Relaxed structures from a DFT study of these cases:
- Os (P63/mmc)
- pseudomorphic Os on Ni(110)

They can include metastable forms and reference structures, such as a clean host or a free molecule. Learned potentials proposed many of the starting structures, and made any amorphous part.

Whole layers (Ni11Os, net moment 8.5 μB), relaxed in r2SCAN+rVV10 with the first 3 atoms held:
12
Lattice="2.4508 0 0 0 3.4659 0 0 0 34.3" pbc="T T F"
Ni 0 0 2
Ni 1.225 1.733 3.225
Ni 0 0 4.451
Ni 1.226 1.733 5.68
Ni 0.001 3.465 6.903
Ni 1.227 1.733 8.123
Ni 0.003 3.465 9.348
Ni 1.229 1.732 10.577
Ni 0.004 3.465 11.794
Ni 1.23 1.732 13.018
Ni 0.004 3.465 14.306
Os 1.23 1.732 15.534

Whole layers (Ni11Os, net moment 6.9 μB), relaxed in PBEsol with the first 3 atoms held:
12
Lattice="2.4489 0 0 0 3.4632 0 0 0 34.2732" pbc="T T F"
Ni 0 0 1.998
Ni 1.224 1.732 3.223
Ni 0 0 4.447
Ni 1.224 1.732 5.68
Ni 2.449 0 6.895
Ni 1.224 1.732 8.122
Ni 2.448 0 9.348
Ni 1.224 1.732 10.577
Ni 2.448 0 11.79
Ni 1.223 1.732 13.024
Ni 2.448 0 14.309
Os 1.223 1.732 15.522

Whole layers (Ni11Os, net moment 6.9 μB), relaxed in rev-vdW-DF2 with the first 3 atoms held:
12
Lattice="2.473 0 0 0 3.4973 0 0 0 34.6108" pbc="T T F"
Ni 0 0 2.018
Ni 1.236 1.749 3.255
Ni 0 0 4.491
Ni 1.237 1.749 5.737
Ni 0.001 0 6.963
Ni 1.237 1.749 8.202
Ni 0.001 0 9.44
Ni 1.238 1.749 10.682
Ni 0.002 0 11.906
Ni 1.239 1.749 13.15
Ni 0.002 0 14.454
Os 1.239 1.748 15.668

Whole layers (Ni11Os, net moment 7.4 μB), relaxed in RPBE with the first 3 atoms held:
12
Lattice="2.5128 0 0 0 3.5536 0 0 0 35.1678" pbc="T T F"
Ni 0 0 2.051
Ni 1.256 1.777 3.307
Ni 0 0 4.563
Ni 1.258 1.777 5.828
Ni 0.003 0 7.073
Ni 1.26 1.777 8.33
Ni 0.005 0 9.589
Ni 1.263 1.776 10.85
Ni 0.007 3.553 12.094
Ni 1.265 1.776 13.356
Ni 0.01 3.553 14.698
Os 1.267 1.776 15.891

Whole layers (Ni11Os2, net moment 6.4 μB), relaxed in PBEsol with the first 3 atoms held:
13
Lattice="2.4489 0 0 0 3.4632 0 0 0 34.2732" pbc="T T F"
Ni 0 0 1.998
Ni 1.224 1.732 3.223
Ni 0 0 4.447
Ni 1.223 1.732 5.68
Ni 2.447 0.001 6.893
Ni 1.222 1.733 8.12
Ni 2.445 0.002 9.347
Ni 1.22 1.733 10.569
Ni 2.444 0.002 11.79
Ni 1.219 1.734 13.027
Ni 2.443 0.002 14.227
Os 1.219 1.734 15.628
Os 2.443 0.002 16.951

Whole layers (Ni11Os2, net moment 6.4 μB), relaxed in rev-vdW-DF2 with the first 3 atoms held:
13
Lattice="2.473 0 0 0 3.4973 0 0 0 34.6108" pbc="T T F"
Ni 0 0 2.018
Ni 1.236 1.749 3.255
Ni 0 0 4.491
Ni 1.237 1.749 5.737
Ni 0.001 0 6.961
Ni 1.238 1.749 8.2
Ni 0.002 0 9.44
Ni 1.239 1.749 10.674
Ni 0.003 0 11.907
Ni 1.24 1.749 13.155
Ni 0.005 0 14.365
Os 1.243 1.749 15.782
Os 0.006 0 17.1

Whole layers (Ni11Os2, net moment 7 μB), relaxed in RPBE with the first 3 atoms held:
13
Lattice="2.5128 0 0 0 3.5536 0 0 0 35.1678" pbc="T T F"
Ni 0 0 2.051
Ni 1.256 1.777 3.307
Ni 0 0 4.563
Ni 1.256 1.777 5.83
Ni 0 0 7.072
Ni 1.256 1.777 8.332
Ni 0 0.001 9.591
Ni 1.256 1.778 10.844
Ni 0 0.001 12.1
Ni 1.256 1.778 13.363
Ni 0 0.002 14.591
Os 1.257 1.779 16.023
Os 0.001 0.002 17.305

Whole layers (Ni11Os2, net moment 8.4 μB), relaxed in r2SCAN+rVV10 with the first 3 atoms held:
13
Lattice="2.4508 0 0 0 3.4659 0 0 0 34.3" pbc="T T F"
Ni 0 0 2
Ni 1.225 1.733 3.225
Ni 0 0 4.451
Ni 1.226 1.733 5.688
Ni 0.002 0 6.91
Ni 1.228 1.733 8.133
Ni 0.003 0 9.368
Ni 1.229 1.733 10.588
Ni 0.005 0 11.815
Ni 1.231 1.733 13.047
Ni 0.006 0 14.24
Os 1.232 1.733 15.672
Os 0.007 0 16.982

Whole layers (Ni11Os2, net moment 8 μB), relaxed in r2SCAN+rVV10 with the first 3 atoms held:
13
Lattice="2.4508 0 0 0 3.4659 0 0 0 34.3" pbc="T T F"
Ni 0 0 2
Ni 1.225 1.733 3.225
Ni 0 0 4.451
Ni 1.225 1.733 5.687
Ni 0 0 6.908
Ni 1.225 1.733 8.132
Ni 0 0 9.361
Ni 1.225 1.733 10.587
Ni 0 0 11.79
Ni 1.225 1.733 13.077
Ni 0 0 14.175
Os 0 1.733 15.93
Os 1.225 0 17.213

Whole layers (Ni11Os2, net moment 8.5 μB), relaxed in r2SCAN+rVV10 with the first 3 atoms held:
13
Lattice="2.4508 0 0 0 3.4659 0 0 0 34.3" pbc="T T F"
Ni 0 0 2
Ni 1.225 1.733 3.225
Ni 0 0 4.451
Ni 1.224 1.733 5.684
Ni 2.449 0 6.906
Ni 1.222 1.733 8.129
Ni 2.447 0 9.359
Ni 1.221 1.733 10.582
Ni 2.445 0 11.809
Ni 1.221 1.733 13.039
Ni 2.448 0 14.233
Os 1.222 1.733 15.667
Os 2.447 0 16.977

Whole layers (Ni11Os2, net moment 7.7 μB), relaxed in r2SCAN+rVV10 with the first 3 atoms held:
13
Lattice="2.4508 0 0 0 3.4659 0 0 0 34.3" pbc="T T F"
Ni 0 0 2
Ni 1.225 1.733 3.225
Ni 0 0 4.451
Ni 1.225 1.733 5.689
Ni 0 0 6.909
Ni 1.225 1.733 8.14
Ni 0 0 9.364
Ni 1.225 1.733 10.597
Ni 0 0 11.801
Ni 1.225 1.733 13.081
Ni 0 0 14.2
Os 0 1.733 15.934
Os 0 0 17.596

Whole layers (Ni11Os2, net moment 7.6 μB), relaxed in r2SCAN+rVV10 with the first 3 atoms held:
13
Lattice="2.4508 0 0 0 3.4659 0 0 0 34.3" pbc="T T F"
Ni 0 0 2
Ni 1.225 1.733 3.225
Ni 0 0 4.451
Ni 1.225 1.733 5.684
Ni 2.45 0 6.903
Ni 1.224 1.733 8.13
Ni 2.448 0 9.354
Ni 1.222 1.733 10.58
Ni 2.447 0 11.803
Ni 1.221 1.733 13.039
Ni 2.444 0 14.255
Os 1.218 1.733 15.689
Os 1.218 0 17.411

Whole layers (Ni11Os3, net moment 6.1 μB), relaxed in PBEsol with the first 3 atoms held:
14
Lattice="2.4489 0 0 0 3.4632 0 0 0 34.2732" pbc="T T F"
Ni 0 0 1.998
Ni 1.224 1.732 3.223
Ni 0 0 4.447
Ni 1.225 1.732 5.679
Ni 0.001 0 6.892
Ni 1.226 1.732 8.118
Ni 0.002 0 9.345
Ni 1.227 1.732 10.572
Ni 0.003 0.001 11.782
Ni 1.228 1.732 13.035
Ni 0.004 0.001 14.242
Os 1.229 1.732 15.561
Os 0.005 0.001 17.185
Os 1.229 1.733 18.532

Whole layers (Ni11Os3, net moment 6.1 μB), relaxed in rev-vdW-DF2 with the first 3 atoms held:
14
Lattice="2.473 0 0 0 3.4973 0 0 0 34.6108" pbc="T T F"
Ni 0 0 2.018
Ni 1.236 1.749 3.255
Ni 0 0 4.491
Ni 1.239 1.75 5.737
Ni 0.004 0.003 6.961
Ni 1.242 1.752 8.2
Ni 0.007 0.005 9.439
Ni 1.245 1.755 10.679
Ni 0.01 0.007 11.901
Ni 1.248 1.756 13.167
Ni 0.013 0.008 14.381
Os 1.249 1.757 15.716
Os 0.013 0.008 17.301
Os 1.249 1.757 18.661

Whole layers (Ni11Os3, net moment 6.5 μB), relaxed in RPBE with the first 3 atoms held:
14
Lattice="2.5128 0 0 0 3.5536 0 0 0 35.1678" pbc="T T F"
Ni 0 0 2.051
Ni 1.256 1.777 3.307
Ni 0 0 4.563
Ni 1.256 1.777 5.83
Ni 0 0 7.072
Ni 1.256 1.777 8.33
Ni 0 0 9.59
Ni 1.256 1.777 10.846
Ni 0 0.001 12.092
Ni 1.256 1.777 13.375
Ni 0 0.001 14.609
Os 1.257 1.778 15.964
Os 0 0.001 17.464
Os 1.257 1.778 18.818

Whole layers (Ni11Os3, net moment 8.2 μB), relaxed in r2SCAN+rVV10 with the first 3 atoms held:
14
Lattice="2.4508 0 0 0 3.4659 0 0 0 34.3" pbc="T T F"
Ni 0 0 2
Ni 1.225 1.733 3.225
Ni 0 0 4.451
Ni 1.225 1.734 5.685
Ni 0 3.462 6.91
Ni 1.225 1.729 8.128
Ni 0 3.464 9.366
Ni 1.225 1.731 10.585
Ni 2.45 3.463 11.806
Ni 1.225 1.731 13.042
Ni 2.45 3.464 14.269
Os 1.225 1.731 15.598
Os 2.45 3.463 17.283
Os 2.45 1.732 18.966

Whole layers (Ni11Os3, net moment 8.5 μB), relaxed in r2SCAN+rVV10 with the first 3 atoms held:
14
Lattice="2.4508 0 0 0 3.4659 0 0 0 34.3" pbc="T T F"
Ni 0 0 2
Ni 1.225 1.733 3.225
Ni 0 0 4.451
Ni 1.225 1.734 5.685
Ni 0 3.462 6.909
Ni 1.225 1.729 8.132
Ni 0 3.464 9.363
Ni 1.225 1.73 10.589
Ni 0 3.463 11.811
Ni 1.225 1.73 13.033
Ni 0 3.463 14.284
Os 1.225 1.73 15.655
Os 1.225 3.465 17.663
Os 1.225 1.731 19.303

Whole layers (Ni11Os3, net moment 8.1 μB), relaxed in r2SCAN+rVV10 with the first 3 atoms held:
14
Lattice="2.4508 0 0 0 3.4659 0 0 0 34.3" pbc="T T F"
Ni 0 0 2
Ni 1.225 1.733 3.225
Ni 0 0 4.451
Ni 1.225 1.732 5.685
Ni 0 0.004 6.91
Ni 1.226 1.738 8.13
Ni 0 0.003 9.365
Ni 1.226 1.736 10.588
Ni 0 0.004 11.805
Ni 1.226 1.736 13.049
Ni 0 0.003 14.263
Os 1.226 1.736 15.601
Os 0 0.003 17.312
Os 1.226 1.736 18.639

Whole layers (Ni11Os3, net moment 8.1 μB), relaxed in r2SCAN+rVV10 with the first 3 atoms held:
14
Lattice="2.4508 0 0 0 3.4659 0 0 0 34.3" pbc="T T F"
Ni 0 0 2
Ni 1.225 1.733 3.225
Ni 0 0 4.451
Ni 1.225 1.731 5.688
Ni 0 0.002 6.907
Ni 1.225 1.735 8.136
Ni 0 3.465 9.364
Ni 1.225 1.732 10.591
Ni 0 3.466 11.802
Ni 1.225 1.732 13.083
Ni 0 3.464 14.184
Os 0 1.732 15.798
Os 1.225 3.462 17.506
Os 1.225 1.731 19.19

Whole layers (Ni11Os3, net moment 8.5 μB), relaxed in r2SCAN+rVV10 with the first 3 atoms held:
14
Lattice="2.4508 0 0 0 3.4659 0 0 0 34.3" pbc="T T F"
Ni 0 0 2
Ni 1.225 1.733 3.225
Ni 0 0 4.451
Ni 1.225 1.736 5.687
Ni 0 3.464 6.904
Ni 1.225 1.731 8.136
Ni 0 0.001 9.359
Ni 1.225 1.734 10.589
Ni 0 0.001 11.802
Ni 1.225 1.735 13.071
Ni 0 0.003 14.192
Os 0 1.736 15.823
Os 0 0.007 17.851
Os 1.225 1.74 19.17

Whole layers (Ni11Os3, net moment 8.6 μB), relaxed in r2SCAN+rVV10 with the first 3 atoms held:
14
Lattice="2.4508 0 0 0 3.4659 0 0 0 34.3" pbc="T T F"
Ni 0 0 2
Ni 1.225 1.733 3.225
Ni 0 0 4.451
Ni 1.225 1.733 5.685
Ni 0 0 6.902
Ni 1.225 1.733 8.135
Ni 0 0 9.353
Ni 1.225 1.733 10.585
Ni 0 0 11.796
Ni 1.225 1.733 13.069
Ni 0 0 14.184
Os 0 1.733 15.866
Os 0 0 17.848
Os 0 1.733 19.502

Whole layers (Ni11Os, net moment 8 μB), relaxed in r2SCAN+rVV10 with the first 3 atoms held:
12
Lattice="2.4508 0 0 0 3.4659 0 0 0 34.3" pbc="T T F"
Ni 0 0 2
Ni 1.225 1.733 3.225
Ni 0 0 4.451
Ni 1.226 1.734 5.684
Ni 0.001 0.002 6.897
Ni 1.226 1.736 8.131
Ni 0.001 0.004 9.349
Ni 1.227 1.738 10.574
Ni 0.002 0.005 11.799
Ni 1.228 1.739 13.02
Os 0.002 0.007 14.408
Ni 1.228 1.74 15.639

Whole layers (Ni11Os, net moment 5.9 μB), relaxed in PBEsol with the first 3 atoms held:
12
Lattice="2.4489 0 0 0 3.4632 0 0 0 34.2732" pbc="T T F"
Ni 0 0 1.998
Ni 1.224 1.732 3.223
Ni 0 0 4.447
Ni 1.224 1.731 5.684
Ni 2.448 3.463 6.892
Ni 1.224 1.731 8.13
Ni 2.448 3.462 9.352
Ni 1.224 1.73 10.57
Ni 2.448 3.462 11.81
Ni 1.224 1.73 13.029
Os 2.448 3.462 14.384
Ni 1.224 1.731 15.604

Whole layers (Ni11Os, net moment 5.9 μB), relaxed in rev-vdW-DF2 with the first 3 atoms held:
12
Lattice="2.473 0 0 0 3.4973 0 0 0 34.6108" pbc="T T F"
Ni 0 0 2.018
Ni 1.236 1.749 3.255
Ni 0 0 4.491
Ni 1.237 1.749 5.741
Ni 0.001 0.001 6.959
Ni 1.238 1.75 8.21
Ni 0.001 0.002 9.444
Ni 1.238 1.75 10.673
Ni 0.001 0.002 11.925
Ni 1.237 1.75 13.157
Os 0.001 0.002 14.52
Ni 1.237 1.75 15.754

Whole layers (Ni11Os, net moment 6.4 μB), relaxed in RPBE with the first 3 atoms held:
12
Lattice="2.5128 0 0 0 3.5536 0 0 0 35.1678" pbc="T T F"
Ni 0 0 2.051
Ni 1.256 1.777 3.307
Ni 0 0 4.563
Ni 1.256 1.777 5.833
Ni 0 0 7.069
Ni 1.256 1.777 8.341
Ni 0 0 9.594
Ni 1.256 1.777 10.844
Ni 2.512 0 12.114
Ni 1.256 1.777 13.368
Os 2.512 0 14.733
Ni 1.256 1.777 15.96
